Relaxed point defects in LaPd2Zn9 (I41/amd)

Each is one defect in a periodic cell, named by the atoms that it adds and removes. Nearby atoms may have rearranged, and its site needn't be the most stable one. Unless it was free, the lattice is the bulk crystal's, which may come from another functional.

One Zn vacancy (La6Pd12Zn53), relaxed in r2SCAN:
71
Lattice="0 10.5603 0 5.2801 -5.2801 10.3398 21.1206 0 20.6795" pbc="T T T"
Zn 1.267 4.825 1.248
Zn 2.187 6.626 2.966
Zn 2.168 9.245 2.959
Zn 2.19 1.355 3.934
Zn 2.166 3.94 3.918
Zn 3.982 -0.453 4.694
Zn 3.978 5.726 4.674
Pd 2.642 7.913 5.166
Zn 5.277 7.91 6.032
Pd 5.284 -0.013 6.879
Pd 5.269 5.266 6.869
Zn 7.459 6.628 7.359
Zn 7.469 9.21 7.362
Zn 5.285 2.616 7.745
Pd 7.938 2.64 8.638
Zn 6.575 0.447 9.081
Zn 6.575 4.816 9.057
La 5.29 -2.66 9.488
Zn 8.341 -1.38 9.877
Zn 8.333 6.584 9.893
Pd 10.537 -0.018 10.335
Pd 10.554 5.299 10.364
Zn 8.359 1.338 10.814
Zn 8.324 3.991 10.819
Zn 10.544 7.921 11.206
Pd 7.85 -2.677 12.065
Zn 9.243 -0.486 12.521
Zn 11.844 -0.469 12.526
Zn 9.223 5.737 12.537
Zn 11.859 5.736 12.544
La 10.549 2.658 12.913
Zn 13.658 6.644 14.273
Zn 13.647 9.234 14.254
La 10.563 -2.637 14.658
Zn 11.848 0.462 15.026
Zn 11.866 4.835 15.026
Pd 13.203 2.649 15.497
Zn 14.534 0.457 15.991
Zn 14.563 4.836 15.962
La 15.839 7.93 16.384
Zn 12.753 -3.937 16.768
Zn 12.75 -1.351 16.757
La 15.837 2.652 18.084
Zn 14.553 -0.451 18.489
Zn 17.14 -0.453 18.505
Zn 14.54 5.719 18.477
Zn 17.139 5.726 18.486
Pd 18.502 7.92 18.957
Zn 19.834 5.72 19.428
Zn 19.855 10.109 19.444
Zn 15.859 -2.651 19.805
Zn 18.035 1.348 20.204
Zn 18.032 3.932 20.212
Zn 18.021 -1.354 21.146
Zn 18.011 6.609 21.136
La 21.119 7.915 21.534
Zn 19.877 0.434 21.917
Zn 19.817 4.84 21.933
Pd 18.512 2.624 22.4
Zn 21.114 2.671 23.302
Zn 18.906 -3.923 23.637
Zn 18.968 -1.33 23.651
Pd 21.149 0.067 24.076
Pd 21.11 5.341 24.136
Zn 21.131 -2.579 24.971
Zn 22.418 -0.456 26.321
Zn 22.406 5.735 26.336
Zn 24.212 1.335 27.11
Zn 24.204 3.932 27.098
Zn 24.213 -3.944 28.048
Zn 24.22 -1.359 28.052
